Relaxed crystal structures

Cu2(OH)3Cl (P21/m), relaxed in r2SCAN+rVV10:
{"group": "P2_1/m", "cell": {"a": 5.675, "b": 6.053, "c": 5.605, "beta": 93.36}, "sites": [["Cu", "2a", 0, 0, 0], ["Cu", "2e", 0.0134, 0.25, 0.4974], ["O", "2e", 0.8265, 0.25, 0.8759], ["O", "4f", 0.1428, 0.5056, 0.6843], ["H", "2e", 0.6671, 0.25, 0.9308], ["H", "4f", 0.3132, 0.5314, 0.6999], ["Cl", "2e", 0.3766, 0.25, 0.2103]]}

CuO (P42/mmc), relaxed in r2SCAN+rVV10:
{"group": "P4_2/mmc", "cell": {"a": 2.88, "c": 5.137}, "sites": [["Cu", "2c", 0, 0.5, 0], ["O", "2e", 0, 0, 0.25]]}

Cu4O3 (I41/amd), relaxed in r2SCAN+rVV10:
{"group": "I4_1/amd", "origin": 2, "cell": {"a": 5.764, "c": 9.848}, "sites": [["Cu", "8c", 0, 0, 0], ["Cu", "8d", 0, 0, 0.5], ["O", "8e", 0, 0.25, 0.1139], ["O", "4b", 0, 0.25, 0.375]]}

Cu5O2Cl6 (P-1), relaxed in r2SCAN+rVV10:
{"group": "P-1", "cell": {"a": 6.641, "b": 6.342, "c": 6.788, "alpha": 97.19, "beta": 72.93, "gamma": 117.89}, "sites": [["Cu", "1d", 0.5, 0, 0], ["Cu", "1c", 0, 0.5, 0], ["Cu", "1e", 0.5, 0.5, 0], ["Cu", "2i", 0.5557, 0.2923, 0.3442], ["O", "2i", 0.661, 0.3389, 0.0457], ["Cl", "2i", 0.2117, 1.0102, 0.276], ["Cl", "2i", 0.9292, 0.3464, 0.3025], ["Cl", "2i", 0.575, 0.7156, 0.3053]]}

CuO (P6222), relaxed in r2SCAN+rVV10:
{"group": "P6_222", "cell": {"a": 2.93, "c": 7.788}, "sites": [["Cu", "3c", 0.5, 0, 0], ["O", "3b", 0, 0, 0.5]]}

Cu2(OH)Cl3 (P-1), relaxed in r2SCAN+rVV10:
{"group": "P-1", "cell": {"a": 12.621, "b": 3.642, "c": 5.707, "alpha": 94.6, "beta": 97.81, "gamma": 63.46}, "sites": [["Cu", "2i", 0.1256, 0.9952, 0.9565], ["Cu", "2i", 0.3698, 0.9997, 0.9557], ["Cl", "2i", 1.004, 0.2154, 0.25], ["Cl", "2i", 0.464, 0.2804, 0.2313], ["Cl", "2i", 0.2638, 0.7441, 0.6836], ["O", "2i", 0.2262, 0.2389, 0.1055], ["H", "2i", 0.2392, 0.2231, 0.2766]]}

Cu3OCl4 (P2/c), relaxed in rev-vdW-DF2:
{"group": "P2/c", "cell": {"a": 6.34, "b": 9.655, "c": 6.176, "beta": 106.48}, "sites": [["Cu", "2a", 0, 0, 0], ["Cu", "4g", 0.2417, 0.2495, 0.2559], ["O", "2e", 0, 0.1212, 0.25], ["Cl", "2e", 0, 0.8225, 0.25], ["Cl", "2e", 0, 0.4184, 0.25], ["Cl", "2f", 0.5, 0.0826, 0.25], ["Cl", "2f", 0.5, 0.4069, 0.25]]}

Cu3O4 (Cmmm), relaxed in r2SCAN+rVV10:
{"group": "Cmmm", "cell": {"a": 5.443, "b": 5.815, "c": 4.998}, "sites": [["Cu", "4e", 0.25, 0.25, 0], ["Cu", "2d", 0, 0, 0.5], ["O", "8n", 0, 0.2358, 0.2451]]}
